Relaxed structures from a DFT study of an N vacancy near the interface of pseudomorphic Al0.25Ga0.75N on GaN(0001)

They can include metastable forms and reference structures, such as a clean host or a free molecule. Learned potentials proposed many of the starting structures, and made any amorphous part.

A periodic cell (Al40Ga280N319, charge +2, net moment 1 μB), relaxed in HSE06:
639
Lattice="12.7344 11.0283 0 -12.7344 11.0283 0 0 0 25.7721" pbc="T T T"
N -0.001 1.84 0.724
N -4.781 4.595 0.714
N -1.591 4.594 0.724
N 1.589 4.594 0.724
N 4.778 4.595 0.714
N -6.369 7.352 0.669
N -3.187 7.356 0.714
N -0.001 7.355 0.67
N 3.184 7.356 0.714
N 6.366 7.352 0.669
N -11.142 10.106 0.714
N -7.962 10.108 0.713
N -4.775 10.109 0.713
N -1.595 10.109 0.713
N 1.593 10.109 0.713
N 4.773 10.109 0.713
N 7.96 10.108 0.713
N 11.139 10.106 0.714
N -9.55 12.865 0.67
N -6.368 12.869 0.713
N -3.185 12.867 0.667
N -0.001 12.869 0.711
N 3.182 12.867 0.667
N 6.366 12.869 0.713
N 9.548 12.865 0.67
N -4.778 15.622 0.712
N -1.591 15.623 0.711
N 1.589 15.623 0.711
N 4.775 15.622 0.712
N -3.185 18.382 0.713
N -0.001 18.38 0.668
N 3.182 18.382 0.712
Ga -3.193 3.669 1.323
Ga -0.001 3.676 1.341
Ga 3.19 3.669 1.323
Ga -4.784 6.437 1.33
Ga -1.59 6.444 1.323
Ga 1.588 6.444 1.323
Ga 4.781 6.437 1.33
Ga -9.55 9.187 1.344
Ga -6.368 9.185 1.331
Ga -3.185 9.194 1.343
Ga -0.001 9.191 1.33
Ga 3.183 9.194 1.343
Ga 6.365 9.185 1.331
Ga 9.548 9.187 1.344
Ga -11.133 11.944 1.323
Ga -7.96 11.948 1.33
Ga 7.958 11.948 1.33
Ga 11.131 11.944 1.323
Ga -4.77 11.951 1.331
Ga -1.597 11.952 1.331
Ga 1.595 11.952 1.331
Ga 4.768 11.951 1.331
Ga -6.365 14.704 1.343
Ga -3.183 14.699 1.331
Ga -0.001 14.705 1.344
Ga 3.181 14.699 1.331
Ga 6.362 14.704 1.343
Ga -4.781 17.463 1.331
Ga -1.588 17.463 1.331
Ga 1.586 17.463 1.331
Ga 4.778 17.463 1.331
Ga -0.001 20.21 1.33
N -3.193 3.671 3.292
N -0.001 3.676 3.329
N 3.191 3.671 3.292
N -4.779 6.435 3.294
N -1.593 6.443 3.292
N 1.59 6.443 3.292
N 4.776 6.435 3.294
N -9.55 9.188 3.301
N -6.367 9.188 3.292
N -3.185 9.193 3.3
N -0.001 9.19 3.293
N 3.182 9.193 3.3
N 6.365 9.188 3.292
N 9.547 9.188 3.301
N -11.135 11.942 3.292
N -7.96 11.947 3.293
N -4.774 11.949 3.292
N -1.594 11.949 3.291
N 1.592 11.949 3.291
N 4.772 11.949 3.292
N 7.958 11.947 3.293
N 11.133 11.942 3.292
N -6.366 14.704 3.3
N -3.184 14.702 3.291
N -0.001 14.705 3.299
N 3.182 14.702 3.291
N 6.364 14.704 3.301
N -4.779 17.462 3.292
N -1.591 17.463 3.292
N 1.589 17.463 3.292
N 4.777 17.462 3.292
N -0.001 20.216 3.294
Ga -0.001 1.807 3.878
Ga -4.787 4.599 3.921
Ga -1.62 4.611 3.878
Ga 1.617 4.611 3.878
Ga 4.785 4.599 3.921
Ga -6.372 7.353 3.927
Ga -3.193 7.36 3.921
Ga -0.001 7.362 3.922
Ga 3.19 7.36 3.921
Ga 6.369 7.353 3.927
Ga -11.142 10.098 3.922
Ga -7.957 10.107 3.923
Ga -4.778 10.113 3.924
Ga -1.593 10.115 3.923
Ga 1.59 10.115 3.923
Ga 4.776 10.113 3.924
Ga 7.955 10.107 3.923
Ga 11.139 10.098 3.922
Ga -9.544 12.862 3.922
Ga -6.364 12.865 3.923
Ga -3.183 12.868 3.928
Ga -0.001 12.867 3.924
Ga 3.181 12.868 3.928
Ga 6.362 12.865 3.923
Ga 9.542 12.862 3.922
Ga -4.771 15.624 3.924
Ga -1.593 15.623 3.924
Ga 1.59 15.623 3.924
Ga 4.769 15.624 3.924
Ga -3.185 18.376 3.924
Ga -0.001 18.376 3.927
Ga 3.183 18.376 3.924
N -0.001 1.822 5.886
N -4.776 4.596 5.886
N -1.607 4.603 5.886
N 1.604 4.603 5.886
N 4.774 4.596 5.886
N -6.368 7.352 5.886
N -3.185 7.352 5.886
N -0.001 7.352 5.887
N 3.183 7.352 5.886
N 6.366 7.352 5.886
N -11.144 10.109 5.886
N -7.96 10.11 5.884
N -4.778 10.11 5.884
N -1.593 10.11 5.884
N 1.59 10.11 5.884
N 4.775 10.11 5.884
N 7.957 10.11 5.884
N 11.142 10.109 5.886
N -9.552 12.866 5.887
N -6.369 12.866 5.884
N -3.185 12.866 5.885
N -0.001 12.866 5.883
N 3.182 12.866 5.885
N 6.366 12.866 5.884
N 9.55 12.866 5.887
N -4.776 15.624 5.883
N -1.593 15.624 5.883
N 1.591 15.624 5.883
N 4.773 15.624 5.883
N -3.185 18.379 5.884
N -0.001 18.381 5.886
N 3.183 18.379 5.884
Ga -0.001 3.676 6.206
Ga -3.203 3.668 6.506
Ga 3.201 3.668 6.506
Ga -4.781 6.436 6.515
Ga 4.779 6.436 6.515
Ga -1.595 6.453 6.506
Ga 1.593 6.453 6.506
Ga -9.547 9.184 6.513
Ga -6.367 9.191 6.517
Ga -3.186 9.198 6.513
Ga -0.001 9.202 6.517
Ga 3.184 9.198 6.513
Ga 6.364 9.191 6.517
Ga 9.544 9.184 6.514
Ga -11.128 11.936 6.506
Ga -7.951 11.942 6.517
Ga -4.774 11.948 6.517
Ga 4.771 11.948 6.517
Ga 7.948 11.942 6.516
Ga 11.125 11.936 6.506
Ga -1.592 11.951 6.518
Ga 1.589 11.951 6.518
Ga -6.36 14.703 6.514
Ga -3.182 14.705 6.518
Ga -0.001 14.705 6.518
Ga 3.18 14.705 6.518
Ga 6.358 14.703 6.513
Ga -4.775 17.46 6.517
Ga -1.593 17.459 6.518
Ga 1.591 17.459 6.518
Ga 4.773 17.46 6.517
Ga -0.001 20.212 6.516
N -3.181 3.668 8.469
N 3.179 3.668 8.469
N -4.773 6.431 8.475
N -1.584 6.434 8.469
N 1.582 6.434 8.469
N 4.77 6.431 8.475
N -9.546 9.19 8.474
N -6.366 9.191 8.475
N -3.182 9.194 8.474
N -0.001 9.187 8.475
N 3.18 9.194 8.474
N 6.364 9.191 8.475
N 9.544 9.19 8.475
N -7.962 11.949 8.475
N -4.777 11.947 8.474
N -1.592 11.947 8.475
N 1.59 11.947 8.475
N 4.774 11.947 8.474
N 7.96 11.949 8.475
N -11.139 11.954 8.469
N 11.136 11.954 8.469
N -6.366 14.701 8.474
N -3.184 14.704 8.474
N -0.001 14.706 8.477
N 3.182 14.704 8.474
N 6.364 14.701 8.474
N -4.779 17.461 8.475
N -1.594 17.463 8.475
N 1.592 17.463 8.475
N 4.776 17.461 8.475
N -0.001 20.223 8.476
Ga -4.811 4.602 9.118
Ga 4.808 4.602 9.118
Ga -6.374 7.355 9.112
Ga -3.207 7.378 9.118
Ga -0.001 7.37 9.126
Ga 3.205 7.378 9.118
Ga 6.371 7.355 9.112
Ga -11.133 10.076 9.118
Ga -7.953 10.108 9.116
Ga -4.779 10.115 9.115
Ga -1.591 10.118 9.116
Ga 1.588 10.118 9.116
Ga 4.777 10.115 9.115
Ga 7.951 10.108 9.116
Ga 11.131 10.076 9.118
Ga -9.537 12.858 9.126
Ga -6.363 12.862 9.116
Ga -3.183 12.868 9.111
Ga -0.001 12.868 9.113
Ga 3.18 12.868 9.111
Ga 6.36 12.862 9.115
Ga 9.534 12.857 9.126
Ga -4.768 15.624 9.114
Ga -1.593 15.623 9.113
Ga 1.59 15.623 9.113
Ga 4.766 15.624 9.114
Ga -3.186 18.373 9.114
Ga -0.001 18.373 9.112
Ga 3.184 18.373 9.114
Ga -0.001 1.641 9.186
Ga -1.764 4.693 9.186
Ga 1.761 4.693 9.186
N -0.001 1.836 11.074
N -4.77 4.595 11.067
N -1.595 4.596 11.074
N 1.593 4.596 11.074
N 4.768 4.595 11.067
N -3.181 7.347 11.068
N 3.179 7.347 11.068
N -6.366 7.351 11.063
N -0.001 7.351 11.067
N 6.364 7.351 11.063
N -11.146 10.115 11.068
N -7.958 10.111 11.069
N -4.779 10.11 11.069
N -1.591 10.11 11.069
N 1.588 10.11 11.069
N 4.776 10.11 11.069
N 7.955 10.111 11.069
N 11.144 10.115 11.068
N -9.552 12.866 11.067
N -6.369 12.864 11.069
N -3.185 12.866 11.063
N -0.001 12.864 11.069
N 3.183 12.866 11.063
N 6.367 12.864 11.069
N 9.55 12.866 11.067
N -4.776 15.625 11.068
N -1.596 15.626 11.069
N 1.593 15.626 11.069
N 4.773 15.625 11.068
N -3.185 18.379 11.068
N -0.001 18.384 11.063
N 3.183 18.379 11.068
Ga -3.205 3.661 11.733
Ga -0.001 3.676 11.707
Ga 3.203 3.661 11.733
Ga -4.782 6.436 11.716
Ga 4.779 6.436 11.716
Ga -1.59 6.458 11.733
Ga 1.588 6.458 11.733
Ga -9.547 9.186 11.703
Ga -6.367 9.187 11.713
Ga -3.185 9.196 11.704
Ga -0.001 9.199 11.717
Ga 3.183 9.197 11.704
Ga 6.364 9.187 11.713
Ga 9.545 9.186 11.703
Ga -11.121 11.937 11.733
Ga -7.952 11.943 11.717
Ga -4.772 11.949 11.712
Ga 4.769 11.949 11.712
Ga 7.95 11.943 11.717
Ga 11.118 11.937 11.733
Ga -1.595 11.952 11.712
Ga 1.592 11.952 11.712
Ga -6.362 14.703 11.703
Ga -3.183 14.702 11.711
Ga -0.001 14.705 11.699
Ga 3.181 14.702 11.711
Ga 6.36 14.703 11.703
Ga -4.778 17.462 11.712
Ga -1.591 17.461 11.712
Ga 1.589 17.461 11.712
Ga 4.776 17.462 11.713
Ga -0.001 20.212 11.716
N -0.001 3.676 13.637
N -9.553 9.193 13.645
N -3.185 9.188 13.646
N 3.182 9.188 13.646
N 9.551 9.193 13.645
N -6.371 14.705 13.645
N -0.001 14.704 13.644
N 6.368 14.705 13.645
N -3.183 3.641 13.674
N 3.18 3.641 13.674
N -4.805 6.45 13.669
N -1.562 6.448 13.674
N 1.559 6.449 13.674
N 4.803 6.45 13.669
N -6.369 9.156 13.669
N -0.001 9.153 13.67
N 6.366 9.156 13.669
N -11.115 11.967 13.674
N -7.992 11.966 13.67
N -4.748 11.964 13.669
N -1.623 11.963 13.669
N 1.621 11.963 13.669
N 4.745 11.964 13.669
N 7.99 11.966 13.67
N 11.112 11.967 13.674
N -3.186 14.67 13.668
N 3.184 14.67 13.668
N -4.807 17.48 13.668
N -1.563 17.48 13.668
N 1.561 17.48 13.668
N 4.805 17.48 13.668
N -0.001 20.187 13.669
Ga -0.001 1.84 14.301
Ga -4.782 4.596 14.297
Ga -1.592 4.594 14.301
Ga 1.589 4.594 14.301
Ga 4.78 4.596 14.297
Al -6.37 7.353 14.277
Ga -3.189 7.357 14.297
Al -0.001 7.356 14.286
Ga 3.186 7.357 14.297
Al 6.367 7.353 14.277
Ga -11.142 10.104 14.297
Ga -7.961 10.107 14.293
Ga -4.776 10.109 14.292
Ga -1.595 10.11 14.293
Ga 1.593 10.11 14.293
Ga 4.773 10.109 14.292
Ga 7.959 10.107 14.293
Ga 11.139 10.104 14.297
Al -9.549 12.864 14.286
Ga -6.367 12.868 14.293
Al -3.185 12.867 14.276
Ga -0.001 12.869 14.289
Al 3.182 12.867 14.276
Ga 6.365 12.868 14.293
Al 9.546 12.864 14.286
Ga -4.777 15.623 14.291
Ga -1.591 15.622 14.289
Ga 1.589 15.622 14.289
Ga 4.775 15.623 14.291
Ga -3.184 18.381 14.291
Al -0.001 18.379 14.276
Ga 3.182 18.381 14.291
N -0.001 1.875 16.246
N -4.805 4.577 16.246
N -1.561 4.577 16.246
N 1.559 4.577 16.246
N 4.803 4.577 16.246
N -6.367 7.352 16.169
N -3.184 7.386 16.246
N -0.001 7.351 16.173
N 3.181 7.386 16.246
N 6.365 7.352 16.169
N -11.114 10.094 16.246
N -7.991 10.092 16.244
N -4.746 10.091 16.244
N -1.623 10.091 16.244
N 1.621 10.091 16.244
N 4.744 10.091 16.244
N 7.988 10.092 16.244
N 11.111 10.094 16.246
N -9.553 12.867 16.172
N -6.369 12.901 16.244
N -3.185 12.866 16.168
N -0.001 12.901 16.243
N 3.183 12.866 16.168
N 6.367 12.901 16.244
N 9.55 12.867 16.173
N -4.808 15.606 16.243
N -1.563 15.607 16.242
N 1.561 15.607 16.242
N 4.806 15.606 16.243
N -3.185 18.417 16.243
N -0.001 18.383 16.168
N 3.183 18.417 16.243
Al -9.551 9.19 16.848
Al -3.185 9.191 16.849
Al 3.182 9.191 16.849
Al 9.549 9.19 16.849
Al -6.367 14.704 16.849
Ga -3.185 14.696 16.85
Al -0.001 14.705 16.845
Ga 3.182 14.696 16.85
Al 6.365 14.704 16.848
Ga -1.586 17.466 16.85
Ga 1.583 17.466 16.85
Ga -3.185 3.667 16.857
Al -0.001 3.676 16.855
Ga 3.183 3.667 16.857
Ga -4.785 6.438 16.855
Ga -1.586 6.438 16.857
Ga 1.583 6.438 16.857
Ga 4.782 6.438 16.855
Ga -6.368 9.182 16.852
Ga -0.001 9.183 16.854
Ga 6.365 9.182 16.852
Ga -11.136 11.951 16.857
Ga -7.966 11.951 16.854
Ga -4.769 11.952 16.851
Ga -1.6 11.952 16.85
Ga 1.598 11.952 16.85
Ga 4.766 11.952 16.851
Ga 7.964 11.951 16.854
Ga 11.133 11.951 16.857
Ga -4.784 17.466 16.851
Ga 4.781 17.466 16.851
Ga -0.001 20.209 16.854
N -0.001 3.676 18.742
N -9.552 9.191 18.738
N -3.185 9.19 18.738
N 3.182 9.19 18.738
N 9.55 9.191 18.738
N -6.369 14.705 18.738
N -0.001 14.705 18.736
N 6.367 14.705 18.738
N -3.184 3.639 18.809
N 3.181 3.639 18.809
N -4.809 6.452 18.808
N -1.56 6.451 18.809
N 1.558 6.451 18.809
N 4.806 6.452 18.808
N -6.369 9.153 18.806
N -0.001 9.152 18.808
N 6.366 9.153 18.806
N -11.112 11.967 18.809
N -7.993 11.967 18.808
N -4.745 11.966 18.806
N -1.626 11.965 18.805
N 1.623 11.965 18.805
N 4.742 11.966 18.806
N 7.991 11.966 18.808
N 11.11 11.967 18.809
N -3.185 14.667 18.805
N 3.183 14.667 18.805
N -4.809 17.481 18.806
N -1.561 17.481 18.805
N 1.558 17.481 18.805
N 4.807 17.481 18.806
N -0.001 20.182 18.808
Ga -0.001 1.846 19.418
Ga -4.784 4.591 19.414
Ga -1.586 4.591 19.418
Ga 1.584 4.591 19.418
Ga 4.782 4.591 19.414
Al -6.369 7.352 19.411
Ga -3.185 7.361 19.414
Al -0.001 7.353 19.414
Ga 3.183 7.361 19.414
Al 6.367 7.353 19.411
Ga -11.137 10.105 19.414
Ga -7.967 10.105 19.413
Ga -4.77 10.106 19.412
Ga -1.6 10.106 19.412
Ga 1.598 10.106 19.412
Ga 4.768 10.106 19.412
Ga 7.964 10.105 19.413
Ga 11.134 10.105 19.414
Al -9.552 12.866 19.414
Ga -6.368 12.874 19.413
Al -3.185 12.867 19.409
Ga -0.001 12.874 19.41
Al 3.182 12.867 19.409
Ga 6.365 12.874 19.413
Al 9.549 12.866 19.414
Ga -4.783 15.62 19.412
Ga -1.586 15.619 19.41
Ga 1.584 15.619 19.41
Ga 4.78 15.62 19.412
Ga -3.185 18.388 19.412
Al -0.001 18.38 19.41
Ga 3.182 18.388 19.412
N -6.368 7.352 21.3
N -0.001 7.351 21.304
N 6.366 7.352 21.3
N -9.553 12.867 21.304
N -3.185 12.866 21.299
N 3.183 12.866 21.299
N 9.55 12.867 21.304
N -0.001 18.381 21.3
N -0.001 1.876 21.375
N -4.808 4.576 21.372
N -1.56 4.576 21.375
N 1.558 4.576 21.375
N 4.806 4.576 21.372
N -3.184 7.389 21.372
N 3.182 7.389 21.372
N -11.112 10.092 21.372
N -7.992 10.091 21.37
N -4.744 10.091 21.369
N -1.625 10.091 21.37
N 1.623 10.091 21.37
N 4.742 10.091 21.369
N 7.99 10.091 21.37
N 11.109 10.092 21.372
N -6.369 12.904 21.37
N -0.001 12.904 21.368
N 6.366 12.904 21.37
N -4.809 15.605 21.369
N -1.561 15.605 21.368
N 1.559 15.605 21.368
N 4.807 15.605 21.369
N -3.185 18.418 21.369
N 3.183 18.418 21.369
Ga -3.185 3.668 21.975
Al -0.001 3.676 21.978
Ga 3.183 3.668 21.975
Ga -4.785 6.438 21.973
Ga -1.586 6.438 21.975
Ga 1.583 6.438 21.975
Ga 4.782 6.438 21.973
Al -9.551 9.19 21.973
Ga -6.368 9.182 21.972
Al -3.185 9.191 21.973
Ga -0.001 9.183 21.972
Al 3.182 9.191 21.973
Ga 6.366 9.182 21.972
Al 9.549 9.19 21.973
Ga -11.136 11.951 21.975
Ga -7.967 11.951 21.973
Ga -4.768 11.952 21.971
Ga -1.6 11.953 21.971
Ga 1.598 11.953 21.971
Ga 4.766 11.952 21.971
Ga 7.964 11.951 21.973
Ga 11.134 11.951 21.975
Al -6.367 14.704 21.973
Ga -3.184 14.696 21.971
Al -0.001 14.705 21.971
Ga 3.182 14.696 21.971
Al 6.365 14.704 21.973
Ga -4.784 17.466 21.972
Ga -1.585 17.465 21.971
Ga 1.583 17.465 21.971
Ga 4.781 17.466 21.972
Ga -0.001 20.209 21.972
N -3.184 3.637 23.936
N 3.182 3.637 23.936
N -0.001 3.676 23.876
N -4.811 6.453 23.931
N -1.559 6.452 23.936
N 1.557 6.453 23.936
N 4.809 6.453 23.931
N -9.552 9.19 23.868
N -6.368 9.151 23.93
N -3.185 9.191 23.868
N -0.001 9.151 23.931
N 3.182 9.191 23.868
N 6.366 9.151 23.93
N 9.549 9.19 23.868
N -11.11 11.967 23.936
N -7.994 11.967 23.931
N -4.742 11.967 23.93
N -1.627 11.967 23.929
N 1.625 11.967 23.929
N 4.74 11.967 23.93
N 7.992 11.967 23.931
N 11.108 11.967 23.936
N -6.368 14.704 23.868
N -3.185 14.665 23.929
N -0.001 14.705 23.866
N 3.182 14.665 23.929
N 6.366 14.704 23.868
N -4.811 17.481 23.93
N -1.559 17.481 23.929
N 1.556 17.481 23.929
N 4.808 17.481 23.93
N -0.001 20.179 23.931
Ga -0.001 1.842 24.531
Ga -4.784 4.594 24.528
Ga -1.59 4.593 24.531
Ga 1.587 4.593 24.531
Ga 4.781 4.594 24.528
Al -6.37 7.353 24.538
Ga -3.187 7.359 24.528
Al -0.001 7.355 24.538
Ga 3.185 7.359 24.528
Al 6.367 7.353 24.538
Ga -11.139 10.104 24.528
Ga -7.964 10.106 24.528
Ga -4.773 10.108 24.529
Ga -1.598 10.109 24.528
Ga 1.595 10.109 24.528
Ga 4.77 10.108 24.529
Ga 7.962 10.106 24.528
Ga 11.137 10.104 24.528
Al -9.55 12.865 24.538
Ga -6.367 12.871 24.528
Al -3.184 12.867 24.538
Ga -0.001 12.872 24.528
Al 3.182 12.867 24.538
Ga 6.365 12.871 24.528
Al 9.548 12.865 24.538
Ga -4.779 15.621 24.528
Ga -1.588 15.621 24.528
Ga 1.586 15.621 24.528
Ga 4.777 15.621 24.528
Ga -3.184 18.384 24.528
Al -0.001 18.379 24.538
Ga 3.182 18.384 24.528
